Relaxed structures: Im-3m Mo(110) on Pnma PtSi(011)

11 cells of Mo(110) on 2 of PtSi(011), with [3-3-1] along [01-1]; the film is strained by +2.3% and −1.2% in the plane and −0.3% along its normal. The learned potential PET-MAD placed the film on the substrate, for up to three pairs of terminations. DFT then relaxed up to 6 Å on each side of the interface, with the rest of the substrate held and the rest of the film rigid, and the same atoms of each slab alone.

The interface (Mo66Pt32Si32), relaxed in r2SCAN+rVV10:
130
Lattice="0 6.9418 0 -11.2212 0 0 0 0 38.4" pbc="T T F"
Si -6.581 3.049 7.378
Si -0.97 3.049 7.378
Si -7.446 6.523 7.383
Si -1.835 6.523 7.383
Pt -8.42 1.65 8.191
Pt -2.809 1.65 8.191
Pt -5.614 5.12 8.195
Pt -0.003 5.12 8.195
Pt -5.656 1.035 8.429
Pt -0.045 1.035 8.429
Pt -8.376 4.506 8.425
Pt -2.765 4.506 8.425
Si -10.206 3.086 9.156
Si -4.596 3.086 9.156
Si -9.436 6.557 9.16
Si -3.825 6.557 9.16
Si -7.383 1.318 10.307
Si -1.773 1.318 10.307
Si -6.643 4.788 10.31
Si -1.032 4.788 10.31
Pt -8.416 3.368 11.178
Pt -2.805 3.368 11.178
Pt -5.612 6.839 11.18
Pt -0.002 6.839 11.18
Pt -11.199 2.785 11.441
Pt -5.589 2.785 11.441
Pt -8.439 6.256 11.439
Pt -2.828 6.256 11.439
Si -9.411 1.371 12.315
Si -3.8 1.371 12.315
Si -10.226 4.842 12.315
Si -4.616 4.842 12.315
Si -7.429 3.143 13.383
Si -1.807 3.137 13.372
Si -6.629 6.612 13.378
Si -1.012 6.603 13.367
Pt -5.685 1.725 14.249
Pt -0.042 1.718 14.181
Pt -2.798 5.207 14.18
Pt -8.379 5.203 14.263
Pt -8.456 1.146 14.537
Pt -2.878 1.128 14.521
Pt -11.186 4.623 14.484
Pt -5.617 4.63 14.528
Si -3.864 3.212 15.312
Si -9.409 3.206 15.404
Si -10.206 6.673 15.406
Si -4.63 6.672 15.434
Si -1.014 1.434 16.411
Si -1.834 4.973 16.422
Si -6.642 1.468 16.553
Si -7.44 4.981 16.579
Pt -11.219 3.558 17.132
Pt -5.618 3.573 17.3
Pt -8.473 0.109 17.368
Pt -2.829 0.063 17.351
Pt -2.739 2.902 17.359
Pt -8.417 2.89 17.627
Pt -5.615 6.395 17.635
Pt -0.096 6.379 17.551
Si -4.602 1.638 18.247
Si -10.488 1.579 18.303
Si -3.713 4.937 18.317
Si -9.458 4.956 18.253
Mo -1.11 0.978 20.097
Mo -0.101 3.477 20.142
Mo -7.239 6.622 20.13
Mo -4.136 0.284 20.212
Mo -6.249 2.268 20.159
Mo -3.113 2.9 20.199
Mo -5.289 4.744 20.215
Mo -2.061 5.424 20.151
Mo -9.119 1.597 20.275
Mo -8.223 4.15 20.29
Mo -10.309 6.093 20.263
Mo -4.662 2.535 22.349
Mo -1.606 3.19 22.315
Mo -5.69 0.019 22.352
Mo -2.619 0.661 22.352
Mo -10.8 1.317 22.379
Mo -7.699 1.91 22.419
Mo -9.775 3.818 22.368
Mo -6.709 4.444 22.409
Mo -3.644 5.059 22.367
Mo -0.59 5.721 22.362
Mo -8.74 6.349 22.414
Mo -4.149 0.34 24.576
Mo -1.098 0.981 24.567
Mo -9.256 1.614 24.588
Mo -6.185 2.226 24.58
Mo -3.129 2.863 24.578
Mo -0.09 3.508 24.576
Mo -8.238 4.13 24.601
Mo -5.175 4.757 24.577
Mo -2.118 5.389 24.572
Mo -10.286 6.029 24.582
Mo -7.218 6.647 24.597
Mo -5.684 0.028 26.806
Mo -2.624 0.659 26.806
Mo -10.785 1.29 26.806
Mo -7.724 1.921 26.806
Mo -4.664 2.552 26.806
Mo -1.604 3.183 26.806
Mo -9.765 3.814 26.806
Mo -6.704 4.445 26.806
Mo -3.644 5.076 26.806
Mo -0.584 5.707 26.806
Mo -8.745 6.338 26.806
Mo -4.151 0.344 29.027
Mo -1.091 0.975 29.027
Mo -9.252 1.606 29.027
Mo -6.191 2.237 29.027
Mo -3.131 2.868 29.027
Mo -0.071 3.499 29.027
Mo -8.232 4.13 29.027
Mo -5.171 4.761 29.027
Mo -2.111 5.392 29.027
Mo -10.272 6.023 29.027
Mo -7.211 6.654 29.027
Mo -5.679 0.027 31.124
Mo -2.619 0.658 31.124
Mo -10.78 1.289 31.124
Mo -7.72 1.92 31.124
Mo -4.659 2.551 31.124
Mo -1.599 3.182 31.124
Mo -9.76 3.813 31.124
Mo -6.699 4.444 31.124
Mo -3.639 5.075 31.124
Mo -0.579 5.706 31.124
Mo -8.74 6.337 31.124

The strained slab of Im-3m Mo(110) alone (Mo66), relaxed in r2SCAN+rVV10:
66
Lattice="0 6.9418 0 -11.2212 0 0 0 0 24" pbc="T T F"
Mo -4.177 0.306 6.545
Mo -1.117 0.937 6.545
Mo -9.278 1.568 6.545
Mo -6.217 2.199 6.545
Mo -3.157 2.83 6.545
Mo -0.097 3.461 6.545
Mo -8.258 4.093 6.545
Mo -5.197 4.724 6.545
Mo -2.137 5.355 6.545
Mo -10.298 5.986 6.545
Mo -7.237 6.617 6.545
Mo -2.647 0.622 8.657
Mo -10.808 1.253 8.657
Mo -7.748 1.884 8.657
Mo -4.688 2.515 8.657
Mo -1.627 3.146 8.657
Mo -9.788 3.777 8.657
Mo -6.728 4.408 8.657
Mo -3.667 5.039 8.657
Mo -0.607 5.67 8.657
Mo -8.768 6.301 8.657
Mo -5.708 6.933 8.657
Mo -4.178 0.306 10.883
Mo -1.117 0.937 10.883
Mo -9.278 1.568 10.883
Mo -6.218 2.199 10.883
Mo -3.158 2.83 10.883
Mo -0.097 3.462 10.883
Mo -8.258 4.093 10.883
Mo -5.198 4.724 10.883
Mo -2.137 5.355 10.883
Mo -10.298 5.986 10.883
Mo -7.238 6.617 10.883
Mo -2.647 0.622 13.1
Mo -10.808 1.253 13.1
Mo -7.748 1.884 13.1
Mo -4.688 2.515 13.1
Mo -1.627 3.146 13.1
Mo -9.788 3.777 13.1
Mo -6.728 4.408 13.1
Mo -3.668 5.039 13.1
Mo -0.607 5.67 13.1
Mo -8.768 6.301 13.1
Mo -5.708 6.933 13.1
Mo -4.175 0.307 15.321
Mo -1.114 0.938 15.321
Mo -9.275 1.569 15.321
Mo -6.215 2.2 15.321
Mo -3.155 2.831 15.321
Mo -0.094 3.462 15.321
Mo -8.255 4.093 15.321
Mo -5.195 4.724 15.321
Mo -2.134 5.355 15.321
Mo -10.295 5.986 15.321
Mo -7.235 6.617 15.321
Mo -2.643 0.621 17.418
Mo -10.803 1.252 17.418
Mo -7.743 1.883 17.418
Mo -4.683 2.514 17.418
Mo -1.622 3.145 17.418
Mo -9.783 3.776 17.418
Mo -6.723 4.407 17.418
Mo -3.663 5.038 17.418
Mo -0.602 5.669 17.418
Mo -8.763 6.3 17.418
Mo -5.703 6.931 17.418
